Relaxed surfaces of Al2ZnSiN4 (Pmn21)

Miller indices refer to the conventional cell with roughly a = 6.2 Å, b = 5.3 Å, c = 5.0 Å. A slab's termination, or an adsorbate's site, needn't be the most stable one. Unless it was free, the lattice is the bulk crystal's, which may come from another functional.

A (110) slab (20 Al, 40 N, 10 Si and 10 Zn atoms), relaxed in r2SCAN with the first 32 atoms held:
80
Lattice="5.0109 0 0 0 8.1834 0 0 0 33.4273" pbc="T T F"
N 0.752 0.383 12.893
Si 2.499 0.453 12.976
N 3.128 7.029 13.239
Al 0.004 6.913 13.364
N 0.622 3.516 13.92
Al 2.509 3.374 14.014
N 2.96 1.547 14.263
Zn 0.005 1.615 14.343
Zn 2.51 6.304 15.046
N 0.454 6.372 15.126
Al 0.004 4.546 15.376
N 3.128 4.404 15.47
Al 2.509 1.006 16.026
N 0.622 0.891 16.15
Si 5.004 7.466 16.413
N 3.257 7.537 16.496
N 0.752 3.815 16.931
Si 2.499 3.885 17.014
N 3.128 2.277 17.277
Al 0.004 2.162 17.402
N 0.622 6.948 17.958
Al 2.509 6.806 18.052
N 2.96 4.979 18.301
Zn 0.005 5.047 18.381
Zn 2.51 1.553 19.084
N 0.454 1.621 19.164
Al 0.004 7.977 19.414
N 3.128 7.836 19.508
Al 2.509 4.438 20.064
N 0.622 4.323 20.189
Si 5.004 2.715 20.451
N 3.257 2.785 20.534
Zn 2.402 7.479 7.126
N 0.504 7.677 7.071
N 3.161 5.726 7.396
Al 4.907 6.05 7.502
N 0.644 2.206 8.09
Al 2.421 2.246 8.23
Si 0.034 0.608 8.276
N 3.278 0.654 8.391
N 0.763 5.118 8.833
Si 2.512 5.2 8.88
N 3.141 3.595 9.208
Al 0.012 3.469 9.28
N 0.622 0.08 9.886
Al 2.51 8.092 9.988
N 2.958 6.274 10.227
Zn 0.012 6.368 10.324
Zn 2.504 2.878 11.046
N 0.452 2.947 11.079
Al 0.01 1.114 11.327
N 3.129 0.97 11.426
Al 2.509 5.755 11.987
N 0.623 5.639 12.117
Si 5.006 4.032 12.371
N 3.259 4.104 12.462
N 0.753 7.247 20.965
Si 2.501 7.32 21.056
N 3.128 5.712 21.311
Al 0.003 5.596 21.441
N 0.623 2.198 22.002
Al 2.516 2.054 22.101
N 2.958 0.221 22.348
Zn 5.009 0.29 22.381
Zn 2.517 4.983 23.104
N 0.452 5.077 23.2
Al 0.004 3.26 23.439
N 3.127 3.088 23.542
Al 2.517 7.882 24.147
N 0.636 7.756 24.219
Si 0.007 6.151 24.547
N 3.268 6.234 24.594
N 0.773 2.514 25.036
Al 4.927 0.922 25.197
Si 2.54 2.56 25.151
N 3.149 0.962 25.337
Al 2.402 5.302 25.925
N 0.655 5.625 26.032
Zn 4.908 3.872 26.302
N 3.01 3.674 26.356
